Relaxed surfaces of Ir4GeTe7 (R3)

Miller indices refer to the conventional cell with roughly a = 9.1 Å, c = 11.1 Å. A slab's termination, or an adsorbate's site, needn't be the most stable one. Unless it was free, the lattice is the bulk crystal's, which may come from another functional.

A (10-11) slab (2 Ge, 8 Ir and 14 Te atoms), relaxed in r2SCAN with the first 12 atoms held:
24
Lattice="6.4227 0 0 0.0169 6.4227 0 0 0 25.6233" pbc="T T F"
Ge 2.425 2.419 10.407
Te 0.903 5.608 10.387
Ir 3.211 0.104 11.209
Ir 0.112 3.223 11.197
Te 5.601 0.891 12.041
Te 4.018 4.008 11.992
Te 2.41 0.897 13.596
Te 0.905 4.061 13.583
Ir 0.031 0.031 14.431
Ir 3.24 3.22 14.512
Te 5.627 2.412 15.299
Te 4.08 5.607 15.297
Te 0.88 4.222 7.124
Te 2.266 1.072 7.16
Ir 0.05 0.098 8.145
Ir 3.132 3.295 8.226
Te 4.032 5.753 8.713
Te 5.612 2.504 8.761
Ge 2.413 2.529 16.903
Te 0.882 5.756 16.982
Ir 3.28 0.205 17.464
Ir 0.033 3.319 17.468
Te 5.493 1.116 18.49
Te 4.016 4.183 18.464

A (10-11) slab (2 Ge, 8 Ir and 14 Te atoms), relaxed in r2SCAN with the first 12 atoms held:
24
Lattice="6.4227 0 0 0.0169 6.4227 0 0 0 25.6546" pbc="T T F"
Te 2.393 0.88 10.368
Te 0.888 4.044 10.355
Ir 0.014 0.014 11.203
Ir 3.224 3.203 11.285
Te 5.61 2.395 12.072
Te 4.063 5.591 12.07
Ge 2.425 2.419 13.602
Te 0.903 5.608 13.583
Ir 3.211 0.104 14.405
Ir 0.112 3.223 14.392
Te 5.601 0.891 15.236
Te 4.018 4.008 15.187
Te 0.98 5.433 7.039
Ge 2.248 2.154 7.572
Ir 0.16 3.171 8.083
Ir 3.184 6.409 8.076
Te 4.058 3.962 8.512
Te 5.64 0.753 8.591
Te 2.424 0.772 16.931
Te 0.872 3.968 16.934
Ir 3.333 3.181 17.536
Ir 6.399 6.389 17.498
Te 4.169 5.465 18.53
Te 5.58 2.254 18.555

A (11-20) slab (3 Ge, 12 Ir and 21 Te atoms), relaxed in r2SCAN with the first 14 atoms held:
36
Lattice="6.4227 0 0 0.0337 9.095 0 0 0 27.7907" pbc="T T F"
Te 2.376 0.019 11.559
Te 5.593 2.295 11.696
Ge 2.408 3.392 12.762
Ir 0.095 4.52 12.754
Te 4.002 5.637 12.762
Ir 6.453 9.091 12.762
Te 0.888 6.798 13.851
Te 4.03 0.009 13.973
Te 0.87 1.089 15.032
Ir 3.194 2.32 14.965
Te 5.584 3.464 14.998
Ir 3.224 6.859 15.104
Te 2.393 4.567 16.095
Te 5.61 6.843 16.231
Te 6.443 6.799 7.055
Te 4.081 1.054 8.067
Ir 6.388 4.682 8.465
Ir 0.112 9.078 8.453
Ge 2.359 8.24 8.685
Te 3.909 4.534 9.137
Te 0.87 2.346 9.194
Ir 3.225 6.815 10.485
Te 5.613 7.95 10.495
Ir 3.195 2.313 10.562
Te 0.886 5.629 10.556
Te 3.962 1.068 17.228
Ir 0.035 4.541 17.249
Ge 2.388 7.975 17.245
Ir 0.09 9.085 17.257
Te 0.687 2.262 18.613
Te 4.148 4.487 18.628
Ir 3.322 6.913 19.227
Ir 3.14 2.189 19.323
Te 1.019 5.71 19.493
Te 5.75 7.996 19.579
Te 2.832 0.027 20.626

A (21-31) slab (4 Ge, 16 Ir and 28 Te atoms), relaxed in r2SCAN with the first 20 atoms held:
48
Lattice="6.4227 0 0 0.0506 14.3766 0 0 0 25.0724" pbc="T T F"
Ir 0.129 12.922 10.377
Ir 3.224 5.77 10.476
Te 2.393 3.282 10.693
Te 4.035 13.979 10.737
Te 5.61 5.399 11.54
Te 0.903 8.948 11.457
Ir 0.014 2.88 11.827
Ir 3.228 10.137 11.782
Te 0.872 0.361 12.137
Te 5.618 11.212 12.174
Ge 2.425 6.103 12.899
Te 4.046 2.511 12.98
Ir 0.112 7.176 13.246
Ir 3.207 0.024 13.345
Te 4.018 8.233 13.607
Te 2.427 11.913 13.562
Te 0.886 3.202 14.326
Te 5.644 14.029 14.41
Ir 3.211 4.391 14.651
Ir 0.047 11.511 14.696
Te 3.819 14.06 7.035
Ge 2.236 3.372 7.748
Te 4.066 5.35 7.766
Te 2.255 9.352 7.766
Ir 0.051 4.325 7.913
Ir 3.254 11.704 7.908
Te 0.826 0.175 8.446
Te 5.751 11.233 8.383
Ir 3.125 1.441 8.937
Ir 0.042 8.753 9.11
Te 5.59 2.384 9.212
Te 0.91 6.271 9.244
Te 4.016 8.317 9.933
Ge 2.428 11.87 10.15
Te 5.638 5.398 14.958
Te 0.841 8.954 15.157
Ge 2.355 0.47 15.742
Te 4.124 11.03 15.858
Ir 3.268 8.56 16.021
Ir 6.417 1.46 16.091
Te 3.87 2.557 16.555
Te 2.557 6.064 16.71
Ir 3.265 13.055 17.123
Te 0.948 11.955 17.208
Ir 0.086 5.584 17.276
Te 5.475 7.949 17.385
Te 5.541 14.101 17.892
Te 0.632 3.2 18.004

A (12-32) slab (4 Ge, 16 Ir and 28 Te atoms), relaxed in r2SCAN with the first 22 atoms held:
48
Lattice="9.095 0 0 0.0238 11.1147 0 0 0 24.7337" pbc="T T F"
Ge 3.425 5.096 10.409
Te 5.664 2.362 10.469
Te 0.047 7.028 11.043
Te 6.887 9.769 11.007
Ir 4.567 0.008 11.072
Ir 9.092 0.048 11.144
Te 0.052 4.103 11.088
Te 2.277 1.397 11.15
Te 5.675 6.012 11.703
Te 3.509 8.756 11.709
Ir 2.347 3.769 12.332
Ir 6.903 3.648 12.402
Ge 7.972 1.394 13.03
Te 1.14 9.775 13.09
Te 2.34 6.068 13.628
Te 4.6 0.401 13.709
Te 4.595 3.326 13.664
Ir 0.043 7.421 13.693
Ir 4.568 7.461 13.765
Te 6.849 8.81 13.771
Te 1.128 2.31 14.324
Te 8.056 5.054 14.33
Ir 6.957 10.929 7.569
Te 1.851 5.627 7.79
Ge 7.841 8.824 7.983
Te 6.907 5.129 8.242
Te 2.381 2.431 8.363
Te 4.596 7.807 8.411
Te 4.614 10.687 8.38
Ir 0.13 3.735 8.62
Ir 4.483 3.867 8.721
Te 1.188 9.653 8.979
Te 8.08 1.435 9.077
Ir 6.885 7.434 9.748
Ir 2.416 7.316 9.814
Ir 6.926 0.038 14.964
Ir 2.351 11.111 14.999
Ge 3.592 9.087 15.57
Te 5.343 5.984 15.992
Ir 2.858 6.873 15.992
Ir 0.059 3.668 16.132
Ir 4.588 3.419 16.213
Te 0.382 7.696 16.323
Te 6.965 2.328 16.445
Te 0.133 10.616 16.369
Te 3.521 1.185 17.071
Te 2.311 4.556 17.104
Te 5.565 10.216 17.082
